Relaxed point defects in AlN (P63mc)

Each is one defect in a periodic cell, named by the atoms that it adds and removes. Nearby atoms may have rearranged, and its site needn't be the most stable one. Unless it was free, the lattice is the bulk crystal's, which may come from another functional.

Be in place of one Al atom (Al31BeN32, atomic moments summing to 0.7 μB), relaxed in HSE06:
64
Lattice="7.7672 2.6906 -4.9787 -1.5534 8.0719 -4.9787 7.7672 2.6906 4.9787" pbc="T T T"
N 4.655 9.859 -8.059
N 7.766 9.862 -8.062
Al 6.214 8.966 -7.466
N 7.767 6.194 -5.558
N 4.652 6.282 -5.571
N 6.214 8.95 -5.565
N 3.087 8.972 -5.566
N 9.316 8.953 -5.566
N 10.885 11.67 -5.566
Be 7.765 4.485 -5.389
Al 4.702 4.491 -4.989
Al 6.229 7.134 -4.989
Al 9.301 7.137 -4.986
Al -0.027 7.211 -4.988
Al 3.099 7.179 -4.979
Al 4.654 9.852 -4.978
Al 7.764 9.852 -4.976
Al 10.873 9.865 -4.984
Al 12.45 12.591 -4.986
N 1.548 4.483 -3.078
N 4.654 4.485 -3.085
N 10.876 4.486 -3.083
N 3.103 7.177 -3.075
N 6.209 7.18 -3.084
N 9.324 7.181 -3.08
N 12.428 7.175 -3.076
N 4.658 9.869 -3.078
N 7.765 9.869 -3.076
N 10.872 9.866 -3.084
N 13.981 9.864 -3.076
N 7.765 4.485 -2.838
Al -0.001 3.582 -2.484
Al 3.101 3.589 -2.492
Al 6.163 3.558 -2.482
Al 9.369 3.559 -2.481
Al 1.551 6.272 -2.489
Al 4.659 6.278 -2.491
Al 7.767 6.336 -2.482
Al 10.876 6.279 -2.486
Al 3.11 8.973 -2.488
Al 6.21 8.972 -2.492
Al 9.323 8.976 -2.489
Al 12.424 8.97 -2.489
Al 10.868 11.653 -2.489
N 1.477 0.94 -0.578
N 3.107 3.589 -0.593
N 6.21 3.581 -0.584
N 9.331 3.581 -0.582
N 4.663 6.276 -0.591
N 7.771 6.283 -0.584
N 10.889 6.286 -0.586
N 14.052 6.319 -0.579
N 6.212 8.966 -0.594
N 9.307 8.983 -0.588
Al 3.062 1.798 -0.01
Al 4.652 4.484 0.003
Al 7.769 4.482 -0.007
Al 10.884 4.493 0.003
Al 6.21 7.181 0.003
Al 9.328 7.187 0.001
N 7.765 4.484 1.888
N 10.87 4.484 1.902
Al 6.217 3.59 2.495
Al 9.315 3.59 2.496

Be in place of one Al atom (Al31BeN32, charge +1), loosely relaxed in HSE06:
64
Lattice="7.7672 2.6906 -4.9787 -1.5534 8.0719 -4.9787 7.7672 2.6906 4.9787" pbc="T T T"
N 7.752 9.835 -8.092
N 4.637 9.789 -7.916
Al 6.235 8.92 -7.449
N 7.807 6.249 -5.579
N 4.677 6.265 -5.558
N 3.076 8.942 -5.562
N 6.252 8.936 -5.568
N 9.342 8.994 -5.579
N 10.954 11.75 -5.546
Be 7.977 4.601 -5.172
Al 6.251 7.135 -4.997
Al 3.097 7.159 -4.975
Al 9.316 7.18 -4.996
Al 4.662 9.757 -5.046
Al 7.78 9.875 -4.999
Al 10.886 9.913 -4.974
Al 4.73 4.55 -4.813
Al 12.525 12.584 -4.81
N 6.599 3.806 -4.723
N 7.533 4.35 -3.282
N 1.528 4.481 -3.117
N 10.844 4.492 -3.083
N 9.302 7.143 -3.093
N 3.087 7.198 -3.073
N 6.178 7.187 -3.098
N 12.403 7.184 -3.12
N 4.653 9.849 -3.119
N 10.862 9.838 -3.082
N 13.986 9.837 -3.095
N 7.757 9.874 -3.095
N 4.589 4.503 -2.942
Al 9.295 3.538 -2.602
Al 7.71 6.274 -2.605
Al 0.001 3.58 -2.482
Al 3.042 3.572 -2.485
Al 1.548 6.271 -2.505
Al 4.629 6.317 -2.464
Al 10.876 6.278 -2.482
Al 3.098 8.993 -2.479
Al 6.208 8.981 -2.494
Al 9.304 8.952 -2.507
Al 12.428 8.961 -2.485
Al 10.823 11.608 -2.47
Al 6.094 3.515 -2.412
N 9.334 3.602 -0.686
N 7.785 6.264 -0.693
N 1.547 0.938 -0.597
N 3.087 3.585 -0.598
N 4.666 6.328 -0.585
N 10.98 6.312 -0.574
N 6.214 8.989 -0.591
N 9.316 8.968 -0.61
N 6.213 3.58 -0.453
Al 4.579 4.543 -0.069
Al 7.845 4.521 -0.068
Al 3.09 1.802 -0.008
Al 10.902 4.509 -0.02
Al 6.238 7.182 -0.018
Al 9.346 7.18 -0.038
Al 7.767 9.899 -0.034
Al 6.216 3.593 1.838
N 7.796 4.496 1.838
N 10.86 4.476 1.878
Al 9.319 3.586 2.502
